Relaxed crystal structures

SrGe2O5 (P-1), relaxed in PBE0:
{"group": "P-1", "cell": {"a": 5.582, "b": 5.624, "c": 6.94, "alpha": 104.91, "beta": 102.24, "gamma": 106.45}, "sites": [["Sr", "2i", 0.3413, 0.674, 0.2324], ["Ge", "1a", 0, 0, 0], ["Ge", "1b", 0, 0, 0.5], ["Ge", "2i", 0.3041, 0.6861, 0.7395], ["O", "2i", 0.0497, 0.926, 0.2423], ["O", "2i", 0.0861, 0.6989, 0.8878], ["O", "2i", 0.2394, 0.3649, 0.5761], ["O", "2i", 0.2915, 0.891, 0.5883], ["O", "2i", 0.3835, 0.227, 0.081]]}

SrGe2O5 (C2/c), relaxed in r2SCAN:
{"group": "C2/c", "cell": {"a": 6.701, "b": 8.995, "c": 6.923, "beta": 112.67}, "sites": [["Sr", "4e", 0, 0.6648, 0.25], ["Ge", "4a", 0, 0, 0], ["Ge", "4e", 0, 0.3082, 0.25], ["O", "4e", 0, 0.937, 0.25], ["O", "8f", 0.3992, 0.3037, 0.9], ["O", "8f", 0.3043, 0.0721, 0.5752]]}

SrGe2O5 (Pnma), relaxed in r2SCAN:
{"group": "Pnma", "cell": {"a": 12.053, "b": 8, "c": 4.883}, "sites": [["Sr", "4c", 0.5326, 0.25, 0.5489], ["Ge", "8d", 0.3234, 0.0514, 0.9514], ["O", "4c", 0.3401, 0.25, 1.1087], ["O", "8d", 0.2985, -0.0742, 0.2435], ["O", "8d", 0.4307, 0.992, 0.75]]}
